Relaxed structures from a DFT study of interstitial H in amorphous In-Zn oxide (In:Zn = 2:1)

They can include metastable forms and reference structures, such as a clean host or a free molecule. Learned potentials proposed many of the starting structures, and made any amorphous part.

A periodic cell (HIn48O96Zn24, charge +1), relaxed in r2SCAN:
169
Lattice="13.0123 0 0 0 13.0123 0 0 0 13.0123" pbc="T T T"
O 3.753 1.396 0.088
Zn 5.533 2.044 0.447
Zn 5.744 5.496 0.505
O 10.835 6.491 0.621
In 3.152 12.454 0.566
In 4.236 9.364 0.806
In 9.232 2.829 0.866
O 2.765 7.902 0.918
O 0.947 5.554 1.038
O 7.774 11.015 0.962
O 7.289 6.479 1.092
Zn 9.721 10.879 1.112
Zn 1.241 9.261 1.341
O 0.177 12.103 1.43
Zn 7.31 12.932 1.397
O 0.916 2.271 1.526
In 7.498 8.788 1.533
In 12.129 0.972 1.553
O 4.043 5.472 1.559
O 11.192 2.896 1.668
O 2.773 10.603 1.696
O 10.413 12.607 2.109
In 12.937 4.098 2.181
O 8.222 1.356 2.259
O 10.818 9.715 2.251
O 5.599 12.418 2.305
O 5.541 2.566 2.387
In 11.197 7.477 2.362
O 8.635 4.026 2.509
O 0.404 7.902 2.522
O 5.454 8.974 2.51
In 2.268 6.675 2.605
O 2.897 0.21 2.704
O 8.949 7.761 2.832
In 12.005 11.385 2.946
In 7.956 5.92 3.07
In 4.437 4.226 3.212
Zn 5.964 10.807 3.178
Zn 7.309 2.741 3.288
O 11.476 5.363 3.308
Zn 10.429 3.723 3.415
In 4.8 0.85 3.504
Zn 9.433 0.52 3.578
O 12.577 0.571 3.721
In 1.526 1.497 3.744
O 7.701 10.106 3.655
In 2.618 11.389 3.696
O 0.768 10.511 3.917
O 0.471 3.286 4.01
O 2.741 5.224 4.024
O 6.122 5.333 3.953
In 9.708 9.43 4.095
Zn 4.543 8.655 4.226
O 2.705 7.92 4.323
O 3.665 2.469 4.362
O 11.278 8.031 4.444
O 10.122 2.212 4.58
In 0.495 8.359 4.584
O 4.366 10.634 4.573
O 11.169 10.997 4.823
O 8.79 5.638 5.037
O 8.546 12.557 5.085
O 7.016 2.613 5.185
Zn 1.037 4.592 5.187
Zn 11.838 1.537 5.343
O 1.812 12.959 5.318
Zn 7.493 10.781 5.435
O 5.384 0.226 5.546
In 11.03 6.21 5.459
O 0.188 6.448 5.583
In 0.093 11.547 5.726
In 3.401 6.348 5.809
O 5.22 7.554 5.762
In 8.984 3.638 5.977
In 6.622 5.825 5.993
In 4.929 2.574 6.064
O 9.066 9.765 6.066
O 0.519 9.432 6.342
Zn 4.836 11.495 6.321
In 7.454 0.788 6.404
O 10.932 4.361 6.366
O 4.766 4.685 6.491
In 10.005 11.731 6.512
O 0.172 2.301 6.631
O 2.038 4.992 6.735
O 11.73 12.951 6.707
O 6.54 10.536 7.079
In 1.53 0.807 7.334
O 8.862 2.106 7.33
O 7.652 4.638 7.382
Zn 0.914 6.519 7.441
O 10.849 7.407 7.403
O 2.706 7.588 7.481
Zn 12.078 8.952 7.522
O 3.261 2.064 7.575
O 7.403 7.408 7.555
In 5.566 8.678 7.559
O 1.054 11.634 7.632
O 6.002 1.81 7.696
In 9.163 8.582 7.718
O 4.05 10.29 7.682
In 12.066 3.535 7.843
Zn 3.22 4.026 7.836
In 2.04 9.682 7.796
O 8.52 12.519 7.876
O 11.026 10.476 7.968
Zn 7.21 3.083 8.514
O 0.044 5.183 8.676
O 0.302 8.025 8.784
In 12.184 12.024 8.759
In 4.563 0.967 8.942
Zn 9.441 1.248 8.925
In 7.819 5.924 9.102
In 7.444 11.205 9.094
O 0.455 0.749 9.203
O 5.133 7.498 9.227
O 3.119 12.534 9.274
In 11.6 6.673 9.438
O 10.998 2.899 9.524
O 3.155 4.989 9.49
O 9.834 5.6 9.479
In 3.121 7.183 9.534
O 8.699 9.505 9.475
O 5.838 12.52 9.719
O 10.72 0.144 9.885
O 6.55 4.422 9.912
O 2.59 9.344 9.891
O 7.916 2.009 9.997
In 4.167 10.876 9.978
O 6.017 9.949 10.296
O 0.18 11.131 10.415
Zn 1.606 12.629 10.372
In 1.163 4.744 10.508
In 12.19 1.605 10.637
O 4.497 2.212 10.597
Zn 10.462 4.307 10.786
O 11.466 8.299 10.762
In 0.549 8.941 10.755
In 4.7 4.328 10.926
O 7.825 6.929 10.945
Zn 7.019 0.672 10.998
O 1.697 6.836 11.111
In 6.065 7.939 11.076
O 8.123 11.825 11.074
O 0.665 2.858 11.218
O 12.173 5.341 11.166
In 9.804 9.421 11.239
H 4.229 1.753 11.431
Zn 7.631 3.429 11.367
In 9.824 12.869 11.803
O 4.772 6.354 11.867
O 2.797 4.175 12.045
In 6.452 11.129 12.24
O 1.582 13.009 12.245
O 9.16 4.36 12.267
O 4.247 11.053 12.32
O 11.768 0.616 12.446
O 8.834 1.523 12.411
O 10.651 11.017 12.357
In 12.803 11.591 12.48
O 6.07 3.732 12.618
O 6.291 0.297 12.738
In 1.948 2.281 12.716
In 8.936 6.485 12.694
O 0.476 9.61 12.697
In 2.842 6.103 12.819
Zn 12.478 6.073 12.854
O 8.941 8.609 12.935
O 6.066 9.026 12.886

A periodic cell (HIn48O96Zn24, charge +1), relaxed in HSE06:
169
Lattice="13.0123 0 0 0 13.0123 0 0 0 13.0123" pbc="T T T"
O 3.729 1.39 0.072
Zn 5.505 2.043 0.445
Zn 5.736 5.492 0.499
In 3.156 12.449 0.54
O 10.823 6.52 0.626
In 4.242 9.364 0.817
In 9.229 2.816 0.863
O 2.78 7.893 0.93
O 7.763 10.994 0.97
O 0.939 5.551 1.058
O 7.291 6.469 1.093
Zn 9.722 10.899 1.122
Zn 1.245 9.245 1.318
O 0.135 12.091 1.426
Zn 7.305 12.942 1.388
In 12.111 0.963 1.532
O 0.889 2.262 1.491
In 7.499 8.773 1.511
O 4.037 5.462 1.565
O 11.184 2.889 1.658
O 2.776 10.611 1.679
O 10.409 12.61 2.119
In 12.932 4.08 2.176
O 8.223 1.363 2.265
O 10.806 9.719 2.269
O 5.616 12.435 2.337
O 5.531 2.568 2.387
In 11.189 7.48 2.371
O 8.624 4.034 2.485
O 0.405 7.908 2.53
O 5.464 8.982 2.507
In 2.265 6.671 2.608
O 2.901 0.209 2.712
O 8.928 7.764 2.829
In 11.992 11.394 2.96
In 7.954 5.919 3.071
In 4.442 4.227 3.218
Zn 5.986 10.808 3.173
Zn 7.302 2.749 3.284
O 11.487 5.354 3.302
Zn 10.408 3.734 3.395
In 4.802 0.854 3.518
Zn 9.429 0.537 3.587
O 12.558 0.593 3.693
In 1.504 1.473 3.718
O 7.707 10.114 3.693
In 2.618 11.383 3.67
O 0.773 10.528 3.926
O 0.533 3.288 3.979
O 2.767 5.242 4.026
O 6.13 5.327 3.956
In 9.7 9.428 4.1
Zn 4.538 8.657 4.227
O 2.701 7.912 4.32
O 3.705 2.474 4.375
O 11.264 8.019 4.438
O 10.118 2.241 4.591
In 0.495 8.36 4.584
O 4.347 10.634 4.562
O 11.183 10.991 4.831
O 8.788 5.622 5.026
O 8.57 12.57 5.112
O 7.018 2.608 5.188
Zn 1.055 4.604 5.168
Zn 11.833 1.534 5.34
O 1.774 12.989 5.313
O 5.407 0.21 5.546
In 11.029 6.21 5.459
Zn 7.527 10.793 5.47
O 0.179 6.453 5.576
In 0.103 11.535 5.736
In 3.4 6.35 5.815
O 5.218 7.54 5.773
In 8.981 3.639 5.986
In 6.613 5.805 5.993
In 4.942 2.576 6.07
O 9.098 9.76 6.08
O 0.532 9.424 6.342
Zn 4.848 11.473 6.311
In 7.455 0.79 6.409
O 10.907 4.39 6.395
O 4.765 4.68 6.491
In 10.024 11.732 6.52
O 0.138 2.329 6.643
O 2.041 4.999 6.728
O 11.749 12.947 6.693
O 6.549 10.507 7.098
In 1.499 0.84 7.305
O 8.841 2.113 7.337
O 7.649 4.643 7.381
Zn 0.909 6.518 7.436
O 10.837 7.418 7.411
O 2.698 7.583 7.487
Zn 12.076 8.955 7.52
O 3.251 2.047 7.581
O 7.398 7.399 7.579
In 5.567 8.665 7.559
O 1.077 11.637 7.622
O 5.987 1.802 7.696
In 9.146 8.572 7.72
O 4.056 10.27 7.677
Zn 3.211 4.021 7.833
In 2.053 9.685 7.79
In 12.053 3.567 7.851
O 8.522 12.509 7.87
O 11.061 10.505 7.958
Zn 7.198 3.074 8.518
O 0.043 5.191 8.688
O 0.292 8.025 8.792
In 12.204 12.033 8.75
In 4.557 0.953 8.945
Zn 9.429 1.254 8.93
In 7.828 5.91 9.106
In 7.459 11.205 9.102
O 0.469 0.74 9.19
O 5.105 7.547 9.249
O 3.157 12.505 9.326
In 11.607 6.684 9.446
O 11.024 2.909 9.533
O 3.149 4.991 9.491
O 9.84 5.626 9.501
In 3.109 7.184 9.533
O 8.733 9.519 9.473
O 5.859 12.522 9.698
O 10.735 0.156 9.868
O 6.535 4.429 9.9
O 2.581 9.35 9.877
O 7.92 2.022 10.02
In 4.19 10.85 9.976
O 6.035 9.956 10.322
O 0.166 11.136 10.414
Zn 1.608 12.609 10.363
In 1.167 4.752 10.516
In 12.209 1.602 10.618
O 4.48 2.219 10.579
In 0.546 8.96 10.738
Zn 10.478 4.321 10.793
O 11.474 8.306 10.761
In 4.687 4.33 10.92
Zn 7.027 0.657 10.999
O 7.797 6.896 10.951
O 1.716 6.833 11.115
In 6.064 7.933 11.083
O 8.126 11.829 11.079
O 0.686 2.85 11.186
O 12.19 5.351 11.178
In 9.818 9.416 11.244
H 4.218 1.762 11.409
Zn 7.611 3.454 11.364
In 9.841 12.866 11.773
O 4.767 6.346 11.867
O 2.786 4.181 12.049
In 6.461 11.123 12.246
O 1.58 12.985 12.245
O 9.158 4.352 12.27
O 4.265 11.043 12.338
O 11.78 0.613 12.421
O 8.847 1.476 12.447
O 10.644 11.019 12.356
In 12.803 11.588 12.477
O 6.046 3.728 12.602
O 6.279 0.287 12.737
In 1.937 2.281 12.705
In 8.924 6.474 12.695
O 0.486 9.615 12.675
In 2.848 6.099 12.824
Zn 12.468 6.087 12.868
O 8.921 8.591 12.903
O 6.054 9.011 12.887

A periodic cell (In48O96Zn24), relaxed in r2SCAN:
168
Lattice="13.0123 0 0 0 13.0123 0 0 0 13.0123" pbc="T T T"
Zn 5.452 2.064 0.372
O 3.688 1.41 0.533
Zn 5.781 5.491 0.492
O 10.859 6.538 0.619
In 3.125 12.435 0.635
In 4.233 9.367 0.794
In 9.229 2.887 0.905
O 2.766 7.896 0.892
O 7.753 11.041 0.991
O 0.977 5.548 1.052
O 7.305 6.506 1.096
Zn 9.709 10.904 1.118
Zn 1.238 9.253 1.33
O 0.178 12.127 1.442
Zn 7.279 12.956 1.415
O 0.9 2.274 1.53
In 7.493 8.81 1.524
In 12.118 0.998 1.558
O 4.07 5.495 1.565
O 11.188 2.923 1.701
O 2.762 10.573 1.727
O 10.406 12.63 2.131
In 12.953 4.095 2.192
O 8.219 1.37 2.261
O 10.818 9.746 2.264
O 5.556 12.416 2.287
O 5.557 2.6 2.405
In 11.194 7.504 2.37
O 0.403 7.909 2.523
O 5.446 8.98 2.505
O 8.636 4.05 2.555
In 2.276 6.688 2.595
O 2.838 0.143 2.813
O 8.949 7.784 2.838
In 12 11.42 2.966
In 7.948 5.949 3.086
In 4.438 4.238 3.214
Zn 5.951 10.82 3.172
Zn 7.303 2.749 3.302
O 11.487 5.381 3.318
In 4.749 0.882 3.442
Zn 10.442 3.743 3.452
Zn 9.425 0.54 3.591
O 12.548 0.58 3.743
O 7.68 10.116 3.663
In 2.61 11.327 3.75
In 1.5 1.485 3.778
O 0.739 10.513 3.948
O 0.456 3.285 4.034
O 2.734 5.24 4.022
O 6.11 5.373 3.966
In 9.698 9.455 4.093
Zn 4.556 8.643 4.226
O 2.695 7.938 4.32
O 3.63 2.482 4.353
O 11.27 8.049 4.45
O 10.108 2.225 4.598
In 0.482 8.362 4.592
O 4.377 10.615 4.595
O 11.151 11.017 4.841
O 8.786 5.66 5.053
O 8.526 12.57 5.096
O 7.011 2.633 5.199
Zn 1.023 4.599 5.197
Zn 11.815 1.547 5.377
Zn 7.469 10.793 5.439
O 1.755 12.966 5.39
O 5.353 0.245 5.512
In 11.018 6.221 5.461
O 0.176 6.456 5.593
In 3.378 6.359 5.814
O 5.19 7.56 5.778
In 0.062 11.55 5.766
In 8.962 3.645 5.996
In 6.6 5.823 6.013
In 4.899 2.55 6.054
O 9.048 9.774 6.059
Zn 4.818 11.522 6.329
In 7.426 0.802 6.408
O 10.914 4.372 6.373
O 0.5 9.425 6.359
O 4.744 4.676 6.483
In 9.977 11.74 6.528
O 0.13 2.322 6.67
O 2.023 5.004 6.741
O 11.697 12.967 6.734
O 6.506 10.549 7.072
O 8.854 2.101 7.34
In 1.483 0.817 7.371
O 7.63 4.629 7.397
O 10.845 7.416 7.395
Zn 0.89 6.524 7.458
O 7.366 7.386 7.535
O 2.675 7.586 7.505
Zn 12.049 8.976 7.541
O 3.212 2.088 7.571
In 5.54 8.694 7.573
O 5.968 1.798 7.691
In 9.131 8.548 7.677
O 4.015 10.303 7.685
O 0.997 11.62 7.681
Zn 3.222 4.049 7.837
In 2.011 9.683 7.824
In 12.028 3.567 7.877
O 8.484 12.516 7.886
O 11.001 10.501 7.984
Zn 7.17 3.074 8.545
O 0.029 5.209 8.702
O 0.275 8.051 8.814
In 12.142 12.049 8.794
Zn 9.371 1.201 8.934
In 4.478 1.039 8.979
In 7.831 5.93 9.115
In 7.407 11.208 9.11
O 0.418 0.772 9.241
O 5.112 7.488 9.219
O 3.07 12.558 9.253
O 8.619 9.465 9.398
O 3.157 4.966 9.511
O 9.849 5.612 9.472
In 11.583 6.729 9.479
O 10.995 2.936 9.572
In 3.109 7.17 9.557
O 5.789 12.502 9.717
O 10.68 0.164 9.915
O 2.56 9.353 9.915
O 7.875 1.946 10.001
O 6.631 4.43 9.959
In 4.131 10.904 9.981
O 5.959 9.938 10.28
O 0.157 11.173 10.449
Zn 1.587 12.654 10.397
In 1.163 4.737 10.524
In 12.16 1.633 10.685
O 4.815 2.138 10.658
O 11.375 8.415 10.727
Zn 10.472 4.35 10.82
In 0.49 8.992 10.764
Zn 6.521 0.956 10.935
In 4.745 4.213 10.924
O 7.842 6.982 10.936
O 1.706 6.809 11.134
In 6.05 7.937 11.069
O 8.236 11.535 11.107
O 12.179 5.392 11.189
In 9.678 9.566 11.207
O 0.667 2.866 11.272
Zn 7.714 3.378 11.399
In 9.704 12.916 11.803
O 4.804 6.316 11.852
O 2.853 4.13 12.056
In 6.453 11.162 12.224
O 1.614 0.03 12.263
O 9.185 4.427 12.298
O 4.233 11.074 12.343
O 8.874 1.66 12.384
O 10.635 11.089 12.386
O 11.722 0.635 12.468
In 12.751 11.623 12.502
O 6.327 0.292 12.721
In 2.016 2.251 12.727
O 6.141 3.728 12.663
In 8.956 6.549 12.685
O 0.45 9.637 12.708
In 2.888 6.071 12.813
Zn 12.511 6.086 12.889
O 8.944 8.662 12.941
O 6.063 9.043 12.873

A periodic cell (HIn48O96Zn24, charge -1), relaxed in r2SCAN:
169
Lattice="13.0123 0 0 0 13.0123 0 0 0 13.0123" pbc="T T T"
O 3.742 1.391 0.617
O 10.806 6.481 0.64
In 2.918 12.351 0.666
In 9.245 2.773 0.9
O 2.758 7.905 0.923
In 4.23 9.361 0.851
O 7.777 11.092 0.934
Zn 5.796 4.869 0.976
O 0.93 5.548 1.059
O 7.251 6.211 1.073
Zn 7.339 0.104 1.194
Zn 9.717 10.975 1.187
Zn 1.25 9.266 1.405
O 0.242 12.087 1.395
In 12.193 0.979 1.562
O 0.974 2.252 1.609
In 7.488 8.923 1.61
O 11.225 2.876 1.673
O 4.008 5.489 1.664
O 2.766 10.541 1.829
In 12.988 4.073 2.217
O 10.464 12.629 2.162
O 8.215 1.388 2.331
O 10.856 9.762 2.261
O 5.698 12.669 2.323
O 5.665 3.19 2.394
In 11.219 7.489 2.365
O 8.719 4.01 2.544
O 0.4 7.9 2.546
In 4.587 1.346 2.601
In 2.285 6.69 2.619
O 5.478 9.147 2.556
O 2.789 0.128 2.736
O 8.948 7.832 2.811
In 8.096 5.938 3.027
In 12.077 11.418 2.982
Zn 5.953 11.046 3.222
O 11.528 5.363 3.324
Zn 7.331 2.758 3.36
Zn 10.485 3.71 3.445
Zn 9.411 0.528 3.621
In 4.506 4.48 3.609
O 7.726 10.229 3.627
O 12.62 0.541 3.736
In 1.554 1.493 3.843
O 6.225 5.779 3.871
In 2.697 11.401 3.855
O 0.805 10.516 3.951
O 0.418 3.258 4.084
O 2.602 5.274 4.085
In 9.735 9.477 4.096
O 3.65 2.399 4.211
O 2.734 7.947 4.343
Zn 4.585 8.682 4.258
O 11.272 8.028 4.45
O 10.169 2.206 4.625
In 0.521 8.358 4.599
O 4.464 10.663 4.668
O 11.192 11.016 4.848
O 8.919 5.61 5.015
O 7.062 2.615 5.236
Zn 0.999 4.622 5.208
O 8.555 12.604 5.153
Zn 11.881 1.541 5.362
Zn 7.486 10.847 5.443
O 1.817 12.884 5.391
In 11.059 6.191 5.489
O 0.205 6.478 5.637
O 5.166 7.562 5.815
In 0.105 11.499 5.784
O 5.441 0.196 5.924
O 4.811 4.611 5.85
In 6.671 5.877 5.913
In 3.378 6.323 5.911
In 4.85 2.382 6.016
In 9.025 3.641 6.017
O 9.068 9.815 6.046
O 11.003 4.338 6.438
O 0.539 9.411 6.359
In 7.415 0.808 6.524
Zn 4.833 11.513 6.493
In 10.012 11.776 6.534
O 0.221 2.216 6.645
O 2.032 4.927 6.779
O 11.77 12.926 6.768
O 6.576 10.492 7.117
O 7.628 4.701 7.347
In 1.526 0.694 7.41
O 8.835 2.153 7.413
O 10.854 7.434 7.422
O 3.226 1.955 7.521
Zn 0.942 6.559 7.504
O 7.457 7.441 7.457
Zn 12.079 8.976 7.537
O 2.725 7.52 7.603
In 5.578 8.671 7.56
In 9.181 8.632 7.69
O 1.035 11.557 7.723
O 5.953 2.003 7.787
O 4.027 10.239 7.755
In 12.252 3.559 7.885
In 2.007 9.581 7.924
O 8.551 12.533 7.931
O 10.985 10.474 7.998
Zn 2.513 3.679 8.113
Zn 7.258 3.148 8.548
O 12.952 5.384 8.683
O 0.354 8.217 8.812
In 12.178 11.983 8.83
In 4.568 1.045 9.017
Zn 9.558 1.356 8.962
H 1.131 3.206 9.039
In 7.76 6.015 9.067
In 7.455 11.161 9.075
O 5.27 7.457 9.185
O 0.462 0.693 9.293
O 3.14 12.54 9.298
O 11.077 2.885 9.522
O 3.113 4.983 9.463
O 9.754 5.587 9.479
In 11.499 6.706 9.467
O 8.665 9.439 9.49
O 5.871 12.517 9.63
In 3.249 7.116 9.704
O 10.753 0.164 9.923
O 6.561 4.485 9.905
O 2.67 9.276 10.018
In 4.162 10.87 9.99
O 8.023 2.069 10.096
O 5.998 9.949 10.366
Zn 1.642 12.586 10.423
In 1.086 4.699 10.526
O 0.216 11.107 10.486
In 12.263 1.624 10.71
O 4.353 2.224 10.671
In 4.641 4.328 10.826
Zn 10.427 4.282 10.753
O 11.435 8.322 10.775
In 0.586 8.852 10.842
Zn 7.134 0.582 10.854
O 7.83 6.937 10.97
O 8.15 11.756 11.044
In 6.049 7.911 11.129
O 12.08 5.35 11.161
O 1.596 6.787 11.17
In 9.725 9.362 11.291
Zn 7.576 3.532 11.363
O 0.458 2.978 11.616
O 4.495 6.489 11.558
In 9.832 12.819 11.789
O 2.8 4.157 12.068
O 1.637 0.138 12.247
In 6.425 11.089 12.236
O 9.162 4.264 12.285
Zn 5.177 1.81 12.403
O 4.166 11.044 12.405
O 10.614 10.963 12.39
O 6.218 0.19 12.533
O 11.76 0.556 12.474
O 5.963 3.633 12.497
In 12.721 11.528 12.494
O 8.72 1.239 12.686
In 8.869 6.426 12.746
In 2.027 2.301 12.778
O 0.463 9.586 12.758
Zn 12.452 5.993 12.87
In 2.868 6.071 12.866
O 6.063 9.006 12.937
O 8.874 8.564 12.992

A periodic cell (HIn48O96Zn24, charge -1), relaxed in HSE06:
169
Lattice="13.0123 0 0 0 13.0123 0 0 0 13.0123" pbc="T T T"
O 3.743 1.4 0.616
O 10.796 6.515 0.646
In 2.972 12.354 0.647
In 9.243 2.77 0.901
O 2.771 7.899 0.929
In 4.235 9.36 0.86
O 7.765 11.075 0.937
Zn 5.79 4.87 0.982
O 0.923 5.543 1.076
O 7.254 6.208 1.088
Zn 7.334 0.114 1.182
Zn 9.717 10.989 1.188
Zn 1.255 9.258 1.385
O 0.181 12.071 1.396
In 12.173 0.969 1.547
O 0.947 2.245 1.585
In 7.485 8.922 1.596
O 11.217 2.869 1.666
O 4 5.492 1.673
O 2.764 10.552 1.81
In 12.981 4.059 2.213
O 10.451 12.632 2.172
O 8.205 1.402 2.328
O 10.837 9.765 2.279
O 5.689 12.684 2.321
O 5.649 3.191 2.406
In 11.217 7.495 2.375
O 8.709 4.023 2.525
In 4.579 1.351 2.597
In 2.283 6.688 2.618
O 0.4 7.905 2.553
O 5.483 9.152 2.552
O 2.783 0.131 2.719
O 8.923 7.838 2.81
In 8.091 5.942 3.038
In 12.052 11.427 2.998
Zn 5.96 11.052 3.212
O 11.542 5.356 3.317
Zn 7.327 2.774 3.363
Zn 10.464 3.726 3.43
Zn 9.396 0.545 3.624
In 4.505 4.473 3.621
O 12.604 0.559 3.713
O 7.723 10.237 3.651
In 1.54 1.479 3.816
In 2.676 11.408 3.827
O 6.239 5.746 3.894
O 0.797 10.528 3.955
O 0.469 3.262 4.06
O 2.626 5.293 4.089
In 9.724 9.473 4.099
O 3.664 2.381 4.215
O 2.724 7.944 4.336
Zn 4.569 8.694 4.259
O 11.256 8.015 4.444
O 10.163 2.234 4.632
In 0.52 8.36 4.597
O 4.433 10.675 4.647
O 11.198 11.005 4.858
O 8.941 5.585 5.004
O 7.062 2.605 5.242
Zn 1.012 4.634 5.194
O 8.578 12.611 5.17
Zn 11.874 1.536 5.354
O 1.787 12.901 5.372
In 11.059 6.186 5.487
Zn 7.517 10.854 5.471
O 0.196 6.484 5.631
O 5.16 7.547 5.819
In 0.111 11.485 5.791
O 5.468 0.179 5.937
O 4.802 4.597 5.855
In 6.649 5.841 5.927
In 3.376 6.322 5.913
In 4.857 2.352 6.009
In 9.033 3.637 6.03
O 9.092 9.801 6.058
O 0.543 9.405 6.355
In 7.424 0.803 6.533
O 10.992 4.361 6.471
Zn 4.843 11.488 6.477
In 10.03 11.774 6.543
O 0.187 2.243 6.652
O 11.79 12.922 6.75
O 2.034 4.935 6.775
O 6.579 10.451 7.127
O 7.636 4.7 7.348
In 1.485 0.721 7.376
O 8.824 2.15 7.417
O 10.844 7.445 7.438
O 3.211 1.931 7.524
Zn 0.94 6.56 7.497
O 7.444 7.417 7.486
Zn 12.072 8.983 7.542
O 2.723 7.513 7.605
In 5.568 8.651 7.557
In 9.156 8.61 7.687
O 4.024 10.221 7.748
O 1.057 11.567 7.712
O 5.932 1.994 7.782
In 12.252 3.587 7.899
In 2.008 9.575 7.922
O 8.545 12.504 7.909
O 11.019 10.506 7.994
Zn 2.523 3.681 8.102
Zn 7.229 3.14 8.547
O 12.952 5.403 8.696
O 0.365 8.242 8.813
In 12.2 11.993 8.827
In 4.561 1.026 9.014
Zn 9.572 1.414 8.984
H 1.103 3.22 9.026
In 7.775 5.995 9.08
In 7.47 11.152 9.073
O 5.237 7.503 9.207
O 0.476 0.689 9.283
O 3.177 12.512 9.366
O 11.093 2.896 9.536
O 3.104 4.978 9.475
O 9.761 5.604 9.506
In 11.502 6.71 9.474
O 8.701 9.447 9.485
O 5.893 12.513 9.588
In 3.238 7.112 9.708
O 10.764 0.179 9.907
O 6.548 4.492 9.894
O 2.67 9.278 10.013
In 4.186 10.835 9.966
O 8.018 2.08 10.107
O 6.014 9.955 10.387
Zn 1.645 12.583 10.433
In 1.093 4.704 10.534
O 0.208 11.121 10.494
O 4.391 2.23 10.645
In 12.28 1.618 10.695
Zn 7.13 0.564 10.821
In 4.635 4.326 10.828
Zn 10.446 4.299 10.776
O 11.446 8.323 10.767
In 0.593 8.864 10.831
O 7.802 6.911 10.979
O 8.154 11.762 11.038
In 6.042 7.905 11.137
O 12.101 5.355 11.175
O 1.609 6.787 11.173
In 9.743 9.354 11.292
Zn 7.566 3.548 11.362
O 0.489 2.96 11.579
O 4.491 6.48 11.557
In 9.843 12.821 11.761
O 2.8 4.152 12.082
In 6.435 11.089 12.238
O 1.659 0.129 12.267
O 9.157 4.268 12.295
Zn 5.174 1.814 12.394
O 4.2 11.037 12.435
O 10.604 10.968 12.382
O 6.227 0.194 12.515
O 11.772 0.55 12.451
O 5.954 3.644 12.493
In 12.712 11.518 12.497
O 8.761 1.222 12.703
O 0.459 9.581 12.741
In 2.018 2.294 12.784
In 8.852 6.427 12.758
Zn 12.444 6.015 12.886
In 2.877 6.066 12.869
O 6.055 8.993 12.939
O 8.858 8.558 12.966
